Relaxed structures: P4/mbm Ta3B2(111) on P63/mmc LaSeF(10-12)

2 cells of Ta3B2(111) on 2 of LaSeF(10-12), with [1-10] along [1-210]; the film is strained by +0.4% and −3.6% in the plane and +1.0% along its normal. The learned potential PET-MAD placed the film on the substrate, for up to three pairs of terminations. DFT then relaxed up to 6 Å on each side of the interface, with the rest of the substrate held and the rest of the film rigid, and the same atoms of each slab alone.

The interface (40 B, 28 F, 28 La, 28 Se and 60 Ta atoms), relaxed in r2SCAN+rVV10:
184
Lattice="8.4107 0 0 0 10.9627 0 0 0 44.8" pbc="T T F"
F 2.107 9.999 6.579
F 6.312 9.999 6.579
Se 2.1 2.071 7.044
Se 6.306 2.071 7.044
La 0 4.221 7.087
La 4.206 4.221 7.087
Se 4.202 7.38 7.267
Se 8.408 7.38 7.267
F 2.102 5.147 7.512
F 6.307 5.147 7.512
La 0.004 10.403 7.531
La 4.21 10.403 7.531
F 0.003 1.192 9.342
F 4.208 1.192 9.342
La 2.103 6.835 9.362
La 6.309 6.835 9.362
Se 4.2 4.351 9.937
Se 8.405 4.351 9.937
Se 2.104 9.865 9.876
Se 6.309 9.865 9.876
La 2.106 1.96 10.313
La 6.311 1.96 10.313
F 0.003 7.522 10.404
F 4.208 7.522 10.404
F 2.103 3.621 12.163
F 6.308 3.621 12.163
La 0 9.102 12.163
La 4.205 9.102 12.163
Se 0 1.283 12.617
Se 4.205 1.283 12.617
Se 2.103 6.765 12.617
Se 6.308 6.765 12.617
La 0 4.428 13.07
La 4.205 4.428 13.07
F 2.103 9.909 13.07
F 6.308 9.909 13.07
La 2.103 0.559 14.885
La 6.308 0.559 14.885
F 0 6.041 14.885
F 4.205 6.041 14.885
Se 2.103 3.703 15.339
Se 6.308 3.703 15.339
Se 0 9.185 15.339
Se 4.205 9.185 15.339
F 0 1.366 15.792
F 4.205 1.366 15.792
La 2.103 6.847 15.792
La 6.308 6.847 15.792
La 0 2.979 17.607
La 4.205 2.979 17.607
F 2.103 8.46 17.607
F 6.308 8.46 17.607
Se 2.103 0.642 18.06
Se 6.308 0.642 18.06
Se 0 6.123 18.06
Se 4.205 6.123 18.06
F 2.103 3.786 18.514
F 6.308 3.786 18.514
La 0 9.267 18.514
La 4.205 9.267 18.514
F -0.001 10.896 20.245
La 2.078 5.446 20.333
La 6.331 5.446 20.333
F 4.205 10.825 20.492
Se 4.204 3.06 20.596
Se -0.001 3.11 20.681
Se 2.111 8.508 20.844
Se 6.298 8.508 20.844
La 2.082 0.763 21.14
La 6.328 0.763 21.14
F 8.409 6.106 21.508
F 4.204 6.052 21.569
F 2.073 2.399 22.857
F 6.334 2.398 22.858
Se 8.41 0.079 23.204
La 4.203 7.945 23.212
La 8.408 8.037 23.356
La 4.203 3.173 23.599
La 8.409 3.115 23.845
Se 2.061 5.594 24.143
Se 6.344 5.594 24.143
F 2.258 8.9 24.084
F 6.147 8.901 24.084
Se 4.202 0.276 24.34
Ta 8.407 0.015 25.743
Ta 4.202 5.589 25.831
B 8.407 8.598 25.995
B 4.202 3.216 26.097
Ta 2.226 9.488 26.239
Ta 6.177 9.488 26.239
Ta 2.723 1.298 26.533
Ta 5.681 1.298 26.533
Ta 2.039 4.003 26.486
Ta 6.364 4.003 26.486
Ta 1.469 6.804 26.612
Ta 6.935 6.804 26.612
B 8.407 5.066 27.302
B 4.202 10.498 27.352
Ta 4.202 8.056 27.524
Ta 8.407 2.55 27.556
B 0.939 0.298 27.843
B 7.464 0.298 27.843
B 3.261 5.818 27.897
B 5.143 5.818 27.897
Ta 4.202 3.604 28.325
Ta 8.407 9.076 28.273
B 4.202 1.077 28.407
B 8.407 6.583 28.455
Ta 2.099 2.06 29.18
Ta 6.304 2.06 29.18
Ta 1.481 4.811 29.198
Ta 6.922 4.811 29.198
Ta 2.102 7.565 29.192
Ta 6.301 7.565 29.192
Ta 2.712 10.29 29.185
Ta 5.691 10.29 29.185
B 8.407 3.061 29.947
B 4.202 8.556 29.955
Ta 8.407 0.58 30.127
Ta 4.202 6.071 30.131
B 3.279 3.823 30.53
B 5.124 3.824 30.53
B 0.916 9.31 30.517
B 7.488 9.31 30.516
Ta 4.202 1.595 30.906
Ta 8.407 7.09 30.912
B 8.407 4.59 31.091
B 4.202 10.077 31.076
Ta 2.098 0.095 31.838
Ta 6.305 0.092 31.837
Ta 1.49 2.833 31.839
Ta 6.914 2.835 31.839
Ta 2.1 5.574 31.837
Ta 6.303 5.576 31.838
Ta 2.708 8.316 31.839
Ta 5.695 8.314 31.839
B 8.408 1.088 32.59
B 4.203 6.57 32.59
Ta 4.201 4.075 32.778
Ta 8.406 9.557 32.778
B 3.285 1.848 33.162
B 5.12 1.841 33.161
B 0.915 7.323 33.161
B 7.49 7.329 33.162
Ta 8.405 5.09 33.544
Ta 4.2 10.571 33.544
B 8.405 2.589 33.707
B 4.2 8.07 33.707
Ta 1.49 0.846 34.49
Ta 6.912 0.846 34.491
Ta 2.104 3.583 34.492
Ta 6.297 3.584 34.491
Ta 2.706 6.327 34.491
Ta 5.695 6.328 34.49
Ta 2.092 9.066 34.491
Ta 6.309 9.064 34.492
B 4.2 4.56 35.24
B 8.406 10.042 35.24
Ta 4.202 2.061 35.383
Ta 8.407 7.542 35.383
B 0.933 5.356 35.819
B 7.469 5.357 35.818
B 3.264 10.839 35.818
B 5.139 10.838 35.819
Ta 8.405 3.064 36.059
Ta 4.199 8.545 36.059
B 8.407 0.536 36.365
B 4.202 6.018 36.365
Ta 2.681 4.286 37.139
Ta 5.719 4.288 37.139
Ta 1.513 9.769 37.139
Ta 6.887 9.767 37.139
Ta 1.983 1.613 37.306
Ta 6.422 1.613 37.307
Ta 2.216 7.094 37.307
Ta 6.188 7.094 37.306
B 4.204 2.463 37.687
B 8.41 7.945 37.687
Ta 4.199 0.049 37.93
Ta 8.405 5.53 37.93
B 0.822 3.455 38.23
B 7.578 3.457 38.23
B 3.373 8.939 38.23
B 5.027 8.937 38.23

The strained slab of P4/mbm Ta3B2(111) alone (40 B and 60 Ta atoms), relaxed in r2SCAN+rVV10:
100
Lattice="8.4107 0 0 0 10.9627 0 0 0 25.6" pbc="T T F"
Ta 8.406 0.016 6.561
Ta 4.201 5.497 6.561
B 4.201 3.143 6.714
B 8.406 8.624 6.714
Ta 2.033 4.063 7.249
Ta 6.369 4.063 7.25
Ta 2.163 9.544 7.25
Ta 6.238 9.544 7.249
Ta 2.727 1.354 7.404
Ta 5.674 1.354 7.404
Ta 1.469 6.836 7.404
Ta 6.933 6.836 7.404
B 8.406 5.079 8.102
B 4.201 10.56 8.102
Ta 8.406 2.567 8.329
Ta 4.201 8.048 8.329
B 0.929 0.307 8.638
B 7.473 0.307 8.638
B 3.267 5.788 8.638
B 5.134 5.788 8.638
Ta 4.201 3.599 9.081
Ta 8.406 9.081 9.081
B 4.201 1.106 9.242
B 8.406 6.587 9.242
Ta 2.094 2.085 9.978
Ta 6.308 2.085 9.978
Ta 1.485 4.824 9.981
Ta 6.916 4.824 9.981
Ta 2.102 7.566 9.978
Ta 6.3 7.566 9.978
Ta 2.711 10.305 9.981
Ta 5.691 10.305 9.981
B 8.406 3.084 10.742
B 4.201 8.565 10.742
Ta 8.406 0.586 10.916
Ta 4.201 6.068 10.916
B 3.283 3.835 11.312
B 5.119 3.835 11.312
B 0.913 9.316 11.312
B 7.489 9.316 11.312
Ta 4.201 1.604 11.699
Ta 8.406 7.086 11.699
B 8.406 4.6 11.883
B 4.201 10.081 11.883
Ta 2.097 0.103 12.629
Ta 6.304 0.101 12.627
Ta 1.489 2.842 12.63
Ta 6.913 2.844 12.629
Ta 2.099 5.583 12.627
Ta 6.303 5.585 12.629
Ta 2.708 8.325 12.629
Ta 5.694 8.323 12.63
B 8.408 1.097 13.38
B 4.202 6.578 13.38
Ta 4.2 4.084 13.568
Ta 8.406 9.566 13.568
B 3.284 1.857 13.953
B 5.12 1.85 13.952
B 0.914 7.332 13.952
B 7.489 7.338 13.953
Ta 8.405 5.098 14.334
Ta 4.199 10.58 14.334
B 8.405 2.598 14.497
B 4.199 8.079 14.497
Ta 1.489 0.855 15.281
Ta 6.911 0.854 15.281
Ta 2.103 3.592 15.282
Ta 6.297 3.593 15.281
Ta 2.706 6.336 15.281
Ta 5.694 6.337 15.281
Ta 2.091 9.075 15.281
Ta 6.309 9.073 15.282
B 4.2 4.569 16.03
B 8.405 10.05 16.03
Ta 4.201 2.069 16.173
Ta 8.406 7.551 16.173
B 0.933 5.365 16.61
B 7.469 5.366 16.608
B 3.263 10.848 16.608
B 5.138 10.847 16.61
Ta 8.404 3.073 16.849
Ta 4.199 8.554 16.849
B 8.406 0.545 17.155
B 4.201 6.026 17.155
Ta 2.68 4.295 17.929
Ta 5.718 4.297 17.929
Ta 1.513 9.778 17.929
Ta 6.886 9.776 17.929
Ta 1.982 1.622 18.096
Ta 6.421 1.621 18.097
Ta 2.216 7.103 18.097
Ta 6.188 7.103 18.096
B 4.204 2.472 18.477
B 8.409 7.954 18.477
Ta 4.199 0.057 18.721
Ta 8.404 5.539 18.721
B 0.821 3.464 19.021
B 7.577 3.466 19.02
B 3.372 8.948 19.02
B 5.027 8.945 19.021

The interface (40 B, 28 F, 28 La, 28 Se and 60 Ta atoms), relaxed in r2SCAN+rVV10:
184
Lattice="8.4107 0 0 0 10.9627 0 0 0 44.8" pbc="T T F"
F 2.107 9.999 6.622
F 6.312 9.999 6.622
Se 2.1 2.071 7.087
Se 6.306 2.071 7.087
La 0 4.221 7.13
La 4.206 4.221 7.13
Se 4.202 7.38 7.31
Se 8.408 7.38 7.31
F 2.102 5.147 7.554
F 6.307 5.147 7.554
La 0.004 10.403 7.574
La 4.21 10.403 7.574
F 0.003 1.192 9.385
F 4.208 1.192 9.385
La 2.103 6.835 9.405
La 6.309 6.835 9.405
Se 2.104 9.865 9.919
Se 6.309 9.865 9.919
Se 4.2 4.351 9.98
Se 8.405 4.351 9.98
La 2.106 1.96 10.356
La 6.311 1.96 10.356
F 0.003 7.522 10.447
F 4.208 7.522 10.447
F 2.103 3.621 12.206
F 6.308 3.621 12.206
La 0 9.102 12.206
La 4.205 9.102 12.206
Se 0 1.283 12.66
Se 4.205 1.283 12.66
Se 2.103 6.765 12.66
Se 6.308 6.765 12.66
La 0 4.428 13.113
La 4.205 4.428 13.113
F 2.103 9.909 13.113
F 6.308 9.909 13.113
La 2.103 0.559 14.928
La 6.308 0.559 14.928
F 0 6.041 14.928
F 4.205 6.041 14.928
Se 2.103 3.703 15.381
Se 6.308 3.703 15.381
Se 0 9.185 15.381
Se 4.205 9.185 15.381
F 0 1.366 15.835
F 4.205 1.366 15.835
La 2.103 6.847 15.835
La 6.308 6.847 15.835
La 0 2.979 17.65
La 4.205 2.979 17.65
F 2.103 8.46 17.65
F 6.308 8.46 17.65
Se 2.103 0.642 18.103
Se 6.308 0.642 18.103
Se 0 6.123 18.103
Se 4.205 6.123 18.103
F 2.103 3.786 18.557
F 6.308 3.786 18.557
La 0 9.267 18.557
La 4.205 9.267 18.557
La 6.309 5.442 20.321
La 2.104 5.525 20.328
Se 2.104 8.49 20.584
Se 4.292 2.987 20.702
Se 8.326 2.986 20.702
Se 6.309 8.499 20.72
F 0.063 10.799 21.24
F 4.145 10.799 21.236
La 6.309 0.829 21.323
F 4.271 5.936 21.485
F 8.349 5.934 21.483
La 2.105 1.154 21.645
F 6.309 4.574 22.614
F 2.104 3.413 22.778
F 2.109 10.201 23.013
F 6.309 10.253 23.119
La 4.169 8.994 23.241
La 0.041 9.002 23.25
Se 2.103 6.626 23.367
La 0.061 4.384 23.6
La 4.146 4.384 23.602
Se 0.147 1.296 24.32
Se 4.074 1.298 24.321
Se 6.316 7.09 24.662
B 1.266 9.016 25.71
B 2.958 9.015 25.71
B 5.505 3.643 25.8
B 7.131 3.641 25.802
Ta 6.317 1.531 25.928
Ta 2.111 6.91 25.944
B 2.113 4.463 26.16
B 6.318 10.027 26.291
Ta 0.092 10.843 26.617
Ta 4.132 10.843 26.617
Ta 0.61 2.679 26.777
Ta 3.615 2.679 26.776
Ta 4.315 5.371 26.767
Ta 8.319 5.37 26.768
Ta 4.82 8.139 26.802
Ta 7.814 8.139 26.802
B 2.112 0.929 27.589
B 6.317 6.399 27.713
Ta 6.317 3.917 27.917
Ta 2.112 9.387 27.851
B 5.38 1.631 28.111
B 7.255 1.631 28.112
B 1.181 7.123 28.135
B 3.043 7.123 28.134
Ta 2.112 4.918 28.54
Ta 6.317 10.387 28.554
B 2.112 2.417 28.681
B 6.317 7.903 28.721
Ta 0.624 0.664 29.46
Ta 3.6 0.664 29.461
Ta 0.021 3.394 29.477
Ta 4.204 3.394 29.476
Ta 4.819 6.149 29.496
Ta 7.816 6.149 29.497
Ta 0.002 8.88 29.478
Ta 4.223 8.88 29.478
B 2.112 9.883 30.24
B 6.317 4.402 30.276
Ta 6.318 1.903 30.414
Ta 2.112 7.392 30.421
B 1.2 5.149 30.8
B 3.025 5.15 30.8
B 5.4 10.637 30.793
B 7.236 10.637 30.793
Ta 2.113 2.92 31.19
Ta 6.319 8.401 31.19
B 2.11 0.424 31.379
B 6.315 5.905 31.379
Ta 0.009 1.42 32.129
Ta 4.216 1.418 32.128
Ta 4.825 4.161 32.13
Ta 7.811 4.158 32.13
Ta 0.01 6.899 32.128
Ta 4.214 6.901 32.129
Ta 0.619 9.642 32.13
Ta 3.606 9.64 32.13
B 6.319 2.414 32.88
B 2.114 7.895 32.88
Ta 2.112 5.395 33.062
Ta 6.317 10.876 33.062
B 1.192 3.162 33.445
B 3.035 3.16 33.444
B 5.397 8.643 33.445
B 7.24 8.642 33.444
Ta 2.112 0.931 33.835
Ta 6.317 6.412 33.835
B 6.317 3.915 34.014
B 2.111 9.397 34.014
Ta 4.825 2.164 34.774
Ta 7.808 2.164 34.774
Ta 0.006 4.9 34.785
Ta 4.218 4.901 34.786
Ta 0.62 7.646 34.774
Ta 3.603 7.646 34.774
Ta 0.012 10.382 34.786
Ta 4.211 10.381 34.785
B 6.316 0.402 35.507
B 2.111 5.883 35.507
Ta 2.112 3.385 35.667
Ta 6.318 8.867 35.667
B 1.178 1.204 36.105
B 3.047 1.205 36.104
B 5.383 6.685 36.105
B 7.252 6.686 36.104
Ta 6.316 4.434 36.427
Ta 2.111 9.915 36.427
B 6.317 1.894 36.652
B 2.112 7.375 36.652
Ta 4.837 0.139 37.361
Ta 7.795 0.138 37.361
Ta 0.631 5.62 37.361
Ta 3.59 5.62 37.361
Ta 4.28 2.898 37.56
Ta 8.353 2.898 37.557
Ta 0.075 8.379 37.56
Ta 4.147 8.38 37.557
B 2.113 3.816 38.051
B 6.318 9.298 38.051
Ta 2.111 1.435 38.178
Ta 6.316 6.916 38.178

The strained slab of P4/mbm Ta3B2(111) alone (40 B and 60 Ta atoms), relaxed in r2SCAN+rVV10:
100
Lattice="8.4107 0 0 0 10.9627 0 0 0 25.6" pbc="T T F"
B 5.487 3.465 6.528
B 7.152 3.465 6.528
B 1.282 8.946 6.528
B 2.947 8.947 6.528
Ta 6.32 1.401 6.87
Ta 2.115 6.882 6.869
B 2.115 4.454 7.089
B 6.32 9.936 7.089
Ta 4.327 5.303 7.523
Ta 8.313 5.303 7.524
Ta 0.121 10.784 7.523
Ta 4.108 10.784 7.524
Ta 0.591 2.641 7.681
Ta 3.638 2.641 7.682
Ta 4.796 8.123 7.682
Ta 7.844 8.123 7.682
B 2.114 0.907 8.438
B 6.32 6.389 8.438
Ta 6.32 3.893 8.73
Ta 2.114 9.375 8.73
B 5.388 1.594 8.989
B 7.251 1.595 8.989
B 1.183 7.076 8.989
B 3.046 7.076 8.989
Ta 2.114 4.879 9.408
Ta 6.32 10.36 9.408
B 2.114 2.384 9.562
B 6.32 7.865 9.562
Ta 0.622 0.635 10.319
Ta 3.607 0.635 10.32
Ta 0.015 3.372 10.32
Ta 4.215 3.372 10.32
Ta 4.827 6.116 10.319
Ta 7.812 6.116 10.32
Ta 0.009 8.853 10.32
Ta 4.22 8.853 10.32
B 6.32 4.373 11.096
B 2.114 9.854 11.096
Ta 6.32 1.878 11.266
Ta 2.115 7.36 11.266
B 1.199 5.125 11.644
B 3.03 5.125 11.644
B 5.405 10.606 11.644
B 7.236 10.607 11.644
Ta 2.115 2.891 12.034
Ta 6.321 8.373 12.034
B 2.112 0.395 12.222
B 6.317 5.877 12.222
Ta 0.011 1.391 12.972
Ta 4.218 1.389 12.971
Ta 4.827 4.132 12.973
Ta 7.813 4.13 12.973
Ta 0.013 6.87 12.971
Ta 4.216 6.872 12.972
Ta 0.622 9.613 12.973
Ta 3.608 9.611 12.973
B 6.321 2.385 13.724
B 2.116 7.866 13.724
Ta 2.114 5.366 13.906
Ta 6.32 10.847 13.906
B 1.194 3.133 14.289
B 3.037 3.131 14.287
B 5.4 8.614 14.289
B 7.242 8.613 14.287
Ta 2.114 0.902 14.678
Ta 6.319 6.383 14.678
B 6.319 3.887 14.858
B 2.114 9.368 14.858
Ta 4.828 2.135 15.617
Ta 7.811 2.135 15.618
Ta 0.008 4.871 15.629
Ta 4.22 4.872 15.629
Ta 0.622 7.617 15.617
Ta 3.605 7.617 15.618
Ta 0.015 10.353 15.629
Ta 4.214 10.352 15.629
B 6.318 0.373 16.35
B 2.113 5.854 16.35
Ta 2.115 3.356 16.51
Ta 6.32 8.838 16.51
B 1.18 1.175 16.948
B 3.049 1.176 16.948
B 5.385 6.656 16.948
B 7.254 6.657 16.948
Ta 6.319 4.405 17.27
Ta 2.113 9.886 17.27
B 6.319 1.865 17.495
B 2.114 7.346 17.495
Ta 4.839 0.11 18.204
Ta 7.797 0.109 18.204
Ta 0.634 5.591 18.204
Ta 3.592 5.591 18.204
Ta 4.282 2.869 18.403
Ta 8.355 2.869 18.4
Ta 0.077 8.35 18.403
Ta 4.15 8.351 18.4
B 2.115 3.787 18.895
B 6.32 9.269 18.895
Ta 2.113 1.406 19.021
Ta 6.319 6.887 19.021

The interface (40 B, 28 F, 28 La, 28 Se and 60 Ta atoms), relaxed in r2SCAN+rVV10:
184
Lattice="8.4107 0 0 0 10.9627 0 0 0 44.8" pbc="T T F"
F 2.107 9.999 6.572
F 6.312 9.999 6.572
Se 2.1 2.071 7.037
Se 6.306 2.071 7.037
La 0 4.221 7.08
La 4.206 4.221 7.08
Se 4.202 7.38 7.259
Se 8.408 7.38 7.259
F 2.102 5.147 7.504
F 6.307 5.147 7.504
La 0.004 10.403 7.524
La 4.21 10.403 7.524
F 0.003 1.192 9.335
F 4.208 1.192 9.335
La 2.103 6.835 9.354
La 6.309 6.835 9.354
Se 4.2 4.351 9.93
Se 8.405 4.351 9.93
Se 2.104 9.865 9.868
Se 6.309 9.865 9.868
La 2.106 1.96 10.306
La 6.311 1.96 10.306
F 0.003 7.522 10.397
F 4.208 7.522 10.397
F 2.103 3.621 12.156
F 6.308 3.621 12.156
La 0 9.102 12.156
La 4.205 9.102 12.156
Se 0 1.283 12.609
Se 4.205 1.283 12.609
Se 2.103 6.765 12.609
Se 6.308 6.765 12.609
La 0 4.428 13.063
La 4.205 4.428 13.063
F 2.103 9.909 13.063
F 6.308 9.909 13.063
La 2.103 0.559 14.877
La 6.308 0.559 14.877
F 0 6.041 14.877
F 4.205 6.041 14.877
Se 2.103 3.703 15.331
Se 6.308 3.703 15.331
Se 0 9.185 15.331
Se 4.205 9.185 15.331
F 0 1.366 15.785
F 4.205 1.366 15.785
La 2.103 6.847 15.785
La 6.308 6.847 15.785
La 0 2.979 17.599
La 4.205 2.979 17.599
F 2.103 8.46 17.599
F 6.308 8.46 17.599
Se 2.103 0.642 18.053
Se 6.308 0.642 18.053
Se 0 6.123 18.053
Se 4.205 6.123 18.053
F 2.103 3.786 18.507
F 6.308 3.786 18.507
La 0 9.267 18.507
La 4.205 9.267 18.507
La 2.097 5.437 20.276
La 6.314 5.437 20.276
F 0 10.88 20.433
F 4.206 10.871 20.355
Se 0 3.027 20.638
Se 4.206 3.075 20.756
Se 2.074 8.58 20.839
Se 6.337 8.58 20.839
La 2.136 0.742 21.236
La 6.275 0.742 21.236
F 0 6.238 21.222
F 4.206 6.213 21.188
F 2.135 2.315 23
F 6.276 2.316 23.001
La 4.205 7.792 23.034
La 0 7.777 23.215
Se 2.067 5.487 23.344
Se 6.345 5.487 23.344
La 0 3.283 23.606
Se 4.205 0.071 23.698
Se 0 10.94 23.783
La 4.206 3.231 24.037
F 2.159 8.608 24.164
F 6.252 8.608 24.164
B 0 1.076 25.592
B 4.206 6.561 25.646
Ta 2.237 0.026 25.832
Ta 6.175 0.026 25.832
Ta 2.07 5.449 25.948
Ta 6.341 5.449 25.948
Ta 2.745 8.206 26.201
Ta 5.666 8.206 26.201
Ta 1.502 2.717 26.364
Ta 6.91 2.717 26.364
B 0 4.502 26.861
B 4.206 9.98 26.894
Ta 0 6.936 27.127
Ta 4.206 1.44 27.189
B 3.316 3.737 27.405
B 5.095 3.737 27.406
B 0.898 9.216 27.387
B 7.514 9.216 27.387
Ta 0 0.43 27.858
Ta 4.206 5.971 27.868
B 4.206 8.458 28.047
B 0 2.972 28.119
Ta 2.109 1.971 28.813
Ta 6.303 1.971 28.813
Ta 1.498 4.724 28.773
Ta 6.914 4.724 28.773
Ta 2.095 7.461 28.779
Ta 6.317 7.461 28.779
Ta 2.699 10.187 28.75
Ta 5.712 10.187 28.75
B 4.206 0.962 29.542
B 0 6.454 29.532
Ta 4.206 3.484 29.725
Ta 0 8.964 29.707
B 0.914 0.211 30.099
B 7.498 0.212 30.099
B 3.288 5.703 30.104
B 5.123 5.703 30.104
Ta 0.001 2.455 30.511
Ta 4.206 7.942 30.494
B 0 4.943 30.674
B 4.206 10.416 30.665
Ta 2.713 1.214 31.427
Ta 5.699 1.216 31.427
Ta 2.104 3.956 31.425
Ta 6.308 3.954 31.427
Ta 1.494 6.697 31.427
Ta 6.918 6.695 31.427
Ta 2.102 9.436 31.427
Ta 6.309 9.438 31.425
B 4.207 2.96 32.178
B 0.002 8.442 32.178
Ta 4.205 5.455 32.366
Ta 0 10.936 32.366
B 0.919 2.207 32.749
B 5.124 7.689 32.749
B 7.494 2.201 32.75
B 3.289 7.682 32.75
Ta -0.001 4.446 33.132
Ta 4.205 9.928 33.132
B 4.205 1.454 33.299
B -0.001 6.936 33.299
Ta 2.091 0.459 34.086
Ta 6.319 0.461 34.087
Ta 2.712 3.203 34.072
Ta 5.698 3.203 34.072
Ta 2.114 5.942 34.087
Ta 6.296 5.941 34.086
Ta 1.492 8.684 34.072
Ta 6.918 8.684 34.072
B 4.205 4.949 34.853
B 0 10.431 34.853
Ta -0.001 1.983 34.966
Ta 4.205 7.465 34.966
B 0.929 4.201 35.399
B 7.482 4.199 35.398
B 3.277 9.681 35.398
B 5.135 9.682 35.399
Ta 4.204 0.987 35.672
Ta 8.409 6.469 35.672
B 4.204 3.423 35.987
B 8.41 8.904 35.987
Ta 2.072 2.424 36.793
Ta 6.34 2.426 36.792
Ta 2.702 5.184 36.776
Ta 5.707 5.184 36.774
Ta 2.135 7.908 36.792
Ta 6.278 7.906 36.793
Ta 1.501 10.665 36.774
Ta 6.908 10.665 36.776
B 0 1.507 37.306
B 4.205 6.989 37.306
Ta 8.41 4.1 37.56
Ta 4.204 9.582 37.56
B 3.357 0.757 37.876
B 5.051 0.757 37.879
B 0.846 6.239 37.879
B 7.562 6.238 37.876
Ta 4.206 2.873 38.257
Ta 0.001 8.354 38.257

The strained slab of P4/mbm Ta3B2(111) alone (40 B and 60 Ta atoms), relaxed in r2SCAN+rVV10:
100
Lattice="8.4107 0 0 0 10.9627 0 0 0 25.92" pbc="T T F"
B 0.001 1.173 6.62
B 4.206 6.654 6.62
Ta 2.067 0.104 7.055
Ta 6.345 0.104 7.055
Ta 2.14 5.585 7.055
Ta 6.273 5.585 7.055
Ta 1.462 2.816 7.273
Ta 6.95 2.816 7.273
Ta 2.745 8.298 7.273
Ta 5.668 8.298 7.273
B 0.001 4.602 7.871
B 4.206 10.083 7.871
Ta 4.206 1.556 8.191
Ta 0.001 7.037 8.191
B 3.306 3.816 8.473
B 5.106 3.816 8.473
B 0.901 9.298 8.473
B 7.511 9.298 8.473
Ta 0.001 0.558 8.895
Ta 4.206 6.04 8.895
B 0.001 3.074 9.087
B 4.206 8.556 9.087
Ta 2.108 2.062 9.811
Ta 6.304 2.062 9.811
Ta 1.495 4.808 9.8
Ta 6.918 4.808 9.8
Ta 2.099 7.544 9.811
Ta 6.313 7.544 9.811
Ta 2.712 10.289 9.8
Ta 5.7 10.289 9.8
B 4.206 1.065 10.572
B 0.001 6.546 10.572
Ta 4.206 3.569 10.761
Ta 0.001 9.051 10.761
B 0.918 0.306 11.145
B 7.494 0.306 11.145
B 3.289 5.787 11.145
B 5.123 5.787 11.145
Ta 0.001 2.542 11.529
Ta 4.206 8.024 11.529
B 0.001 5.029 11.706
B 4.206 10.51 11.706
Ta 2.713 1.302 12.461
Ta 5.699 1.304 12.461
Ta 2.104 4.044 12.459
Ta 6.308 4.042 12.461
Ta 1.494 6.785 12.461
Ta 6.918 6.783 12.461
Ta 2.103 9.524 12.461
Ta 6.309 9.526 12.459
B 4.207 3.048 13.212
B 0.002 8.53 13.212
Ta 0 0.061 13.4
Ta 4.206 5.543 13.4
B 0.919 2.296 13.784
B 7.495 2.289 13.785
B 3.289 7.77 13.785
B 5.125 7.777 13.784
Ta 0 4.534 14.166
Ta 4.205 10.016 14.166
B 4.205 1.543 14.333
B 0 7.024 14.333
Ta 2.091 0.547 15.12
Ta 6.32 0.549 15.121
Ta 2.713 3.291 15.106
Ta 5.698 3.291 15.106
Ta 2.114 6.03 15.121
Ta 6.297 6.029 15.12
Ta 1.493 8.772 15.106
Ta 6.918 8.772 15.106
B 4.205 5.037 15.887
B 0 10.519 15.887
Ta 0 2.072 16.001
Ta 4.205 7.553 16.001
B 0.93 4.289 16.433
B 7.483 4.288 16.432
B 3.277 9.769 16.432
B 5.135 9.77 16.433
Ta 4.204 1.075 16.706
Ta 8.41 6.557 16.706
B 4.205 3.511 17.021
B -0.001 8.992 17.021
Ta 2.073 2.512 17.827
Ta 6.34 2.514 17.826
Ta 2.703 5.272 17.81
Ta 5.707 5.272 17.808
Ta 2.135 7.996 17.826
Ta 6.278 7.994 17.827
Ta 1.502 10.753 17.808
Ta 6.908 10.754 17.81
B 0 1.595 18.34
B 4.205 7.077 18.34
Ta -0.001 4.189 18.594
Ta 4.205 9.67 18.594
B 3.357 0.845 18.91
B 5.052 0.845 18.913
B 0.846 6.327 18.913
B 7.563 6.326 18.91
Ta 4.206 2.961 19.291
Ta 0.001 8.442 19.291
